Relaxed point defects in SiB3 (Imma)

Each is one defect in a periodic cell, named by the atoms that it adds and removes. Nearby atoms may have rearranged, and its site needn't be the most stable one. Unless it was free, the lattice is the bulk crystal's, which may come from another functional.

Si in place of one B atom (B95Si33, charge +1), loosely relaxed in r2SCAN:
128
Lattice="8.3643 0 6.2055 -8.3643 0 6.2055 0 -12.5546 0" pbc="T T T"
Si 0.011 -8.214 0.011
B -0.071 -11.666 1.626
B 0.014 -7.198 1.706
B 0.006 -5.392 1.674
B -0.032 -0.903 1.654
B 1.446 -0.072 2.042
B -1.453 -6.29 2.132
B 1.47 -6.268 2.13
B -1.496 -0.002 2.123
Si -1.945 -3.146 2.686
Si 1.943 -3.14 2.688
B -1.007 -11.159 3.098
Si 1.063 -10.964 3.075
B -0.916 -7.685 3.111
B 0.928 -7.628 3.119
B -0.925 -4.854 3.076
B 0.927 -4.841 3.08
Si -4.181 -4.329 3.113
B -0.942 -1.435 3.072
B 0.915 -1.435 3.067
Si -1.948 -9.401 3.491
Si 2.196 -9.108 3.578
B -1.461 -6.247 4.052
B 1.465 -6.221 4.071
B 1.45 -0.102 4.111
B -1.486 -0.037 4.053
B 0 -7.125 4.519
B -0.004 -5.323 4.486
B -0.023 -0.961 4.483
B -0.049 -11.722 4.555
B -4.182 -11.686 4.767
B 4.182 -11.688 4.774
B -4.182 -7.146 4.778
B 4.204 -7.127 4.789
B -4.181 -5.339 4.806
B 4.195 -5.331 4.812
B -4.18 -0.939 4.795
B 4.184 -0.94 4.801
B -5.641 -6.254 5.24
B -2.716 -6.251 5.222
B 2.731 -6.242 5.237
B 5.661 -6.243 5.244
B -5.643 -0.027 5.217
B -2.729 -0.027 5.229
B 2.724 -0.037 5.244
B 5.645 -0.023 5.229
Si -6.11 -9.416 5.795
Si -2.255 -9.415 5.789
Si 6.112 -9.414 5.81
Si 2.26 -9.404 5.877
B -5.113 -11.146 6.169
B -3.257 -11.144 6.173
B 3.254 -11.147 6.177
B 5.107 -11.144 6.179
Si -0.023 -10.599 6.218
Si -0.005 -8.21 6.21
B -5.104 -7.689 6.189
B -3.244 -7.681 6.173
B 3.272 -7.674 6.197
B 5.122 -7.679 6.19
B -5.103 -4.861 6.214
B -3.246 -4.856 6.204
B 3.266 -4.855 6.218
B 5.121 -4.854 6.218
Si 0.006 -4.33 6.186
Si -0.015 -1.961 6.186
B -5.102 -1.428 6.193
B -3.253 -1.417 6.206
B 3.258 -1.425 6.211
B 5.108 -1.417 6.208
Si -6.113 -3.139 6.585
Si -2.248 -3.138 6.597
Si 2.251 -3.139 6.596
Si 6.115 -3.136 6.595
B -2.703 -6.286 7.148
B -5.641 -0.002 7.123
B -2.722 -12.536 7.155
B 2.717 -12.54 7.156
B 5.629 -12.544 7.153
B -5.632 -6.29 7.169
B 2.733 -6.286 7.168
B 5.658 -6.288 7.168
B -4.188 -11.625 7.576
B 4.177 -11.625 7.583
B -4.158 -7.196 7.578
B 4.195 -7.197 7.596
B -4.167 -5.397 7.614
B 4.195 -5.396 7.621
B -4.183 -0.877 7.607
B 4.176 -0.877 7.612
B 0 -11.621 7.904
B 0.01 -7.209 7.912
B 0.012 -5.404 7.881
B -0.003 -0.869 7.871
B -1.465 -12.535 8.326
B 1.461 -12.537 8.325
B -1.452 -6.291 8.33
B 1.474 -6.295 8.338
Si -1.927 -3.137 8.892
Si 1.933 -3.137 8.899
B -0.927 -11.148 9.306
B 0.934 -11.141 9.304
Si -4.125 -10.614 9.278
Si 4.18 -10.61 9.277
Si -4.024 -8.17 9.276
Si 4.167 -8.218 9.285
B -0.917 -7.681 9.317
B 0.938 -7.687 9.318
B -0.92 -4.861 9.282
B 0.938 -4.861 9.286
Si -4.16 -4.329 9.316
Si 4.169 -1.951 9.308
Si -4.178 -1.95 9.309
B -0.93 -1.413 9.276
B 0.925 -1.414 9.274
Si -1.901 -9.412 9.721
Si 1.933 -9.415 9.699
B 1.47 -6.255 10.268
B -1.454 -6.249 10.267
B -1.463 -0.021 10.259
B 1.464 -0.024 10.253
B 0.003 -11.686 10.702
B 0.007 -7.143 10.721
B 0.008 -5.34 10.688
B 0 -0.935 10.681
Si -0.02 -10.598 12.379
Si 0.009 -4.334 12.382
Si -0.017 -1.968 12.363

Si in place of one B atom (B95Si33, charge +3), loosely relaxed in r2SCAN:
128
Lattice="8.3643 0 6.2055 -8.3643 0 6.2055 0 -12.5546 0" pbc="T T T"
B 0.001 -7.193 1.719
B -0.006 -5.395 1.682
B -0.028 -0.884 1.667
Si 1.896 -10.827 1.787
B -0.024 -11.629 1.859
B -1.468 -6.297 2.149
B 1.465 -6.276 2.133
B -1.523 0.001 2.147
B 1.449 -0.125 2.167
Si -1.95 -3.157 2.709
Si 1.938 -3.165 2.691
B -1.102 -11.164 3.143
Si -4.133 -10.605 3.081
B -0.922 -7.695 3.118
B 0.923 -7.651 3.111
B -0.931 -4.865 3.088
B 0.919 -4.858 3.086
Si -4.196 -4.341 3.121
Si 4.186 -1.973 3.125
B 0.877 -1.488 3.076
B -0.954 -1.443 3.07
Si -1.957 -9.394 3.508
Si 2.151 -9.227 3.465
B -1.544 -0.063 4.039
B 1.481 -0.138 4.04
B -1.464 -6.256 4.064
B 1.466 -6.24 4.065
B -0.136 -11.658 4.476
B 0.004 -7.14 4.523
B -0.003 -5.337 4.492
B -0.014 -0.89 4.466
B -4.18 -11.693 4.772
B 4.194 -11.69 4.78
B -4.187 -7.148 4.795
B 4.204 -7.132 4.796
B -4.185 -5.343 4.815
B 4.194 -5.335 4.823
B -4.191 -0.949 4.81
B 4.168 -0.937 4.801
B 2.717 -12.547 5.232
B -2.717 -6.253 5.233
B 2.724 -6.247 5.235
B -5.65 -0.042 5.221
B 5.641 -0.035 5.239
B -5.645 -6.252 5.255
B 5.658 -6.246 5.258
B -2.738 -0.042 5.273
Si -6.145 -9.363 5.83
Si -2.259 -9.407 5.813
Si 2.248 -9.44 5.79
Si 6.076 -9.411 5.811
B -5.11 -11.168 6.191
B 5.107 -11.154 6.185
B -3.251 -11.137 6.198
B 3.257 -11.139 6.179
Si 0.029 -10.583 6.183
Si 8.265 -10.564 6.248
Si -0.014 -8.202 6.215
Si 8.313 -8.156 6.223
B -5.093 -7.672 6.218
B -3.243 -7.677 6.193
B 3.245 -7.686 6.176
B 5.105 -7.678 6.205
B -5.103 -4.861 6.224
B -3.247 -4.854 6.207
B 3.256 -4.86 6.221
B 5.111 -4.865 6.234
Si 0.009 -4.323 6.183
Si 0.007 -1.92 6.191
B -5.115 -1.462 6.198
B -3.278 -1.431 6.237
B 3.233 -1.411 6.213
B 5.087 -1.425 6.21
Si -6.132 -3.157 6.6
Si -2.242 -3.14 6.592
Si 2.243 -3.135 6.586
Si 6.104 -3.137 6.596
B 5.63 -12.551 7.141
B -5.643 -0.051 7.122
B -2.717 -12.55 7.175
B 2.712 -12.525 7.168
B -5.633 -6.282 7.184
B -2.7 -6.277 7.155
B 2.713 -6.294 7.164
B 5.641 -6.297 7.185
B -4.166 -11.636 7.611
B 4.178 -11.619 7.589
B -4.149 -7.18 7.598
B 4.163 -7.217 7.6
B -4.164 -5.387 7.621
B 4.174 -5.408 7.629
B -4.191 -0.891 7.642
B 4.167 -0.872 7.619
B 0.002 -11.611 7.911
B 0.015 -7.209 7.923
B 0.013 -5.397 7.889
B 0.004 -0.849 7.888
B -1.464 -12.529 8.346
B -1.452 -6.286 8.336
B 1.472 -6.292 8.347
B 1.464 -12.526 8.351
Si -1.918 -3.132 8.898
Si 1.927 -3.133 8.907
B -0.927 -11.136 9.328
B 0.928 -11.128 9.337
Si -4.064 -10.58 9.326
Si -4.082 -8.155 9.291
Si 4.155 -8.223 9.306
B -0.914 -7.672 9.323
B 0.935 -7.683 9.338
B -0.921 -4.858 9.289
B 0.939 -4.856 9.293
Si -4.15 -4.34 9.328
Si 4.153 -1.962 9.311
B -0.927 -1.414 9.283
B 0.925 -1.412 9.285
Si -1.884 -9.387 9.714
Si 1.933 -9.419 9.699
B -1.461 -6.243 10.273
B 1.471 -6.247 10.28
B -1.47 -0.028 10.268
B 1.457 -0.026 10.272
B -0.009 -11.713 10.742
B 0.001 -7.127 10.72
B 0.005 -5.331 10.695
B -0.004 -0.942 10.691
Si -0.01 -4.337 12.391
Si -0.038 -1.964 12.379

Si in place of one B atom (B95Si33, charge -1), loosely relaxed in r2SCAN:
128
Lattice="8.3643 0 6.2055 -8.3643 0 6.2055 0 -12.5546 0" pbc="T T T"
Si 0.011 -10.614 0.019
Si -0.024 -8.228 0.022
B 0.012 -11.619 1.717
B -0.025 -7.233 1.734
B -0.025 -5.424 1.701
B 0.014 -0.882 1.678
B 1.485 -12.553 2.125
B -1.49 -6.308 2.148
B -1.448 -0.006 2.138
B 1.428 -6.309 2.169
Si -1.946 -3.158 2.708
Si 1.932 -3.169 2.71
B -0.981 -11.129 3.076
B 1.014 -11.141 3.062
Si 4.151 -8.228 3.082
B -0.965 -7.697 3.131
B -0.958 -4.876 3.096
B 0.902 -4.883 3.106
Si 4.175 -4.351 3.125
Si -4.197 -4.342 3.119
Si -4.194 -1.953 3.122
Si 4.187 -1.962 3.114
B -0.92 -1.44 3.081
B 0.953 -1.443 3.075
B 0.892 -7.714 3.158
Si -1.977 -9.403 3.54
Si 1.957 -9.418 3.554
B -1.496 -0.071 4.026
B 1.544 -0.074 4.014
B -1.51 -6.264 4.068
B 1.427 -6.277 4.09
B -0.037 -5.36 4.504
B 0.022 -1.01 4.481
B -0.049 -7.162 4.551
B -4.177 -11.687 4.785
B 4.268 -11.74 4.768
Si 0.025 -11.535 4.771
B 4.168 -7.16 4.792
B -4.276 -7.118 4.779
B 4.159 -5.362 4.825
B -4.236 -5.327 4.822
B 4.225 -0.977 4.817
B -4.176 -0.94 4.821
B -2.786 -6.259 5.241
B -5.718 -6.219 5.247
B 5.702 -0.087 5.246
B -2.718 -0.022 5.245
B 2.781 -0.039 5.233
B 2.694 -6.283 5.254
B 5.623 -6.267 5.256
B -5.631 -0.03 5.256
Si -6.137 -9.415 5.814
Si 6.125 -9.431 5.814
Si -2.379 -9.335 5.844
Si 2.407 -9.495 5.853
B 3.397 -11.156 6.151
B 5.196 -11.205 6.177
B -5.101 -11.139 6.187
B -3.244 -11.123 6.19
Si -0.379 -8.175 6.248
B -3.406 -7.697 6.163
B 3.25 -7.72 6.198
B 5.095 -7.706 6.196
B -5.209 -7.647 6.187
B -3.293 -4.868 6.225
B 3.23 -4.885 6.228
B 5.089 -4.884 6.231
B -5.163 -4.845 6.23
Si -8.356 -4.356 6.206
Si -0.028 -4.357 6.199
Si 0.011 -1.97 6.2
B 5.14 -1.461 6.228
B -5.097 -1.416 6.231
B -3.242 -1.413 6.227
B 3.275 -1.429 6.223
Si 0.377 -10.282 6.575
Si 6.111 -3.177 6.614
Si -6.123 -3.125 6.616
Si -2.262 -3.149 6.607
Si 2.247 -3.15 6.606
B -5.63 -12.539 7.159
B -2.699 -12.522 7.168
B 2.765 -12.532 7.16
B -5.708 -6.278 7.178
B -2.783 -6.305 7.168
B 2.689 -6.323 7.171
B 5.625 -6.312 7.176
B 5.688 -0.028 7.159
B -4.174 -11.62 7.592
B 4.24 -11.646 7.583
B -4.251 -7.206 7.591
B 4.166 -7.224 7.601
B -4.228 -5.401 7.626
B 4.159 -5.427 7.631
B -4.167 -0.867 7.629
B 4.207 -0.893 7.623
B -0.074 -7.196 7.916
B -0.047 -5.407 7.902
B 0.032 -0.856 7.883
B 0.048 -11.606 7.976
B -1.432 -12.522 8.343
B 1.417 -6.311 8.338
B 1.504 -12.538 8.36
B -1.524 -6.286 8.365
Si 1.927 -3.159 8.907
Si -1.94 -3.127 8.908
Si -4.138 -10.623 9.296
Si 4.206 -10.617 9.279
Si 4.125 -8.223 9.302
B -0.972 -7.679 9.336
B 0.878 -7.698 9.318
B -0.973 -4.856 9.306
B 0.892 -4.868 9.29
B -0.9 -1.416 9.275
B 0.959 -1.424 9.287
B -0.903 -11.153 9.363
B 0.962 -11.17 9.38
Si -1.934 -9.422 9.716
Si 1.922 -9.414 9.715
B -1.499 -6.25 10.286
B 1.415 -6.25 10.263
B -1.427 -0.054 10.274
B 1.486 -0.048 10.295
B -0.035 -7.147 10.732
B -0.036 -5.34 10.702
B 0.025 -0.964 10.697
B 0.021 -11.718 10.757
Si -0.016 -1.967 12.396

B in place of one Si atom (B97Si31, charge -1), loosely relaxed in r2SCAN:
128
Lattice="8.3643 0 6.2055 -8.3643 0 6.2055 0 -12.5546 0" pbc="T T T"
Si 0.004 -10.602 0.012
Si -0.006 -8.23 0.011
B 0.032 -11.567 1.733
B 0.034 -7.265 1.733
B 0.02 -5.447 1.685
B 0.016 -0.831 1.685
B -1.444 -12.498 2.14
B 1.479 -12.492 2.147
B -1.442 -6.333 2.137
B 1.481 -6.342 2.148
Si -1.904 -3.139 2.704
Si 1.928 -3.14 2.706
B -0.903 -11.11 3.13
B 1.017 -11.015 3.149
Si 3.961 -10.583 3.099
Si 3.942 -8.246 3.099
B -0.903 -7.724 3.128
B -0.913 -4.889 3.082
B 0.943 -4.893 3.084
Si -4.16 -4.334 3.116
Si 4.181 -4.334 3.118
Si -4.172 -1.945 3.116
Si 4.17 -1.944 3.118
B -0.914 -1.39 3.085
B 0.942 -1.384 3.082
B 1.017 -7.815 3.15
Si -1.932 -9.416 3.519
B 1.948 -9.418 3.508
B -1.443 -12.549 4.072
B 1.481 -12.545 4.064
B -1.444 -6.283 4.07
B 1.479 -6.289 4.067
B 0.029 -11.652 4.519
B 0.026 -7.181 4.519
B 0.016 -5.37 4.49
B 0.019 -0.908 4.49
B -4.178 -11.684 4.782
B 4.169 -11.683 4.772
B -4.182 -7.149 4.782
B 4.165 -7.15 4.772
B -4.175 -5.346 4.815
B 4.181 -5.342 4.818
B -4.174 -0.933 4.815
B 4.183 -0.936 4.818
B -5.645 -6.254 5.232
B -2.714 -6.272 5.245
B 2.721 -6.253 5.25
B 5.638 -6.268 5.226
B -5.643 -0.022 5.231
B -2.713 -0.008 5.247
B 2.723 -0.022 5.247
B 5.64 -0.012 5.229
Si 2.256 -9.416 5.582
Si -6.119 -9.416 5.793
Si -2.246 -9.417 5.824
Si 6.107 -9.417 5.764
B -5.113 -11.142 6.177
B -3.263 -11.131 6.198
B 3.242 -11.126 6.166
B 5.104 -11.131 6.172
Si 0.04 -10.598 6.218
Si 0.028 -8.236 6.218
B -5.115 -7.692 6.179
B -3.265 -7.701 6.196
B 3.24 -7.708 6.168
B 5.102 -7.7 6.17
B -5.109 -4.867 6.22
B -3.25 -4.873 6.225
B 3.26 -4.868 6.23
B 5.12 -4.874 6.222
Si -8.353 -4.343 6.196
Si 0.012 -4.338 6.181
Si 0.001 -1.941 6.181
B -5.11 -1.412 6.218
B -3.251 -1.405 6.228
B 3.259 -1.411 6.227
B 5.119 -1.403 6.224
Si -6.116 -3.138 6.603
Si -2.247 -3.14 6.601
Si 2.255 -3.138 6.607
Si 6.126 -3.14 6.607
B -5.648 -12.53 7.158
B -2.731 -12.52 7.183
B 2.719 -12.524 7.167
B 5.651 -12.512 7.167
B -5.647 -6.301 7.159
B -2.729 -6.315 7.181
B 2.72 -6.307 7.17
B 5.653 -6.322 7.164
B -4.209 -11.604 7.604
B 4.177 -11.6 7.582
B -4.208 -7.229 7.604
B 4.179 -7.233 7.582
B -4.186 -5.416 7.625
B 4.192 -5.423 7.626
B -4.19 -0.862 7.625
B 4.188 -0.855 7.626
B -0.001 -11.614 7.917
B 0.001 -7.219 7.916
B -0.002 -5.412 7.884
B -0.005 -0.866 7.885
B -1.466 -12.524 8.345
B 1.459 -12.532 8.341
B -1.465 -6.307 8.343
B 1.461 -6.302 8.343
Si -1.935 -3.139 8.906
Si 1.934 -3.14 8.912
B -0.939 -11.126 9.323
B 0.923 -11.138 9.323
Si 4.193 -10.604 9.288
Si 4.181 -8.229 9.288
B -0.94 -7.708 9.32
B 0.922 -7.694 9.325
B -0.931 -4.869 9.286
B 0.925 -4.866 9.289
B -0.932 -1.411 9.288
B 0.924 -1.412 9.287
Si -1.995 -9.416 9.655
Si 1.931 -9.417 9.706
B -1.467 -6.264 10.263
B 1.459 -6.259 10.269
B -1.465 -0.013 10.266
B 1.46 -0.021 10.267
B -0.002 -11.683 10.725
B -0.007 -7.15 10.725
B -0.005 -5.345 10.694
B -0.003 -0.933 10.694
Si 0 -1.935 12.402
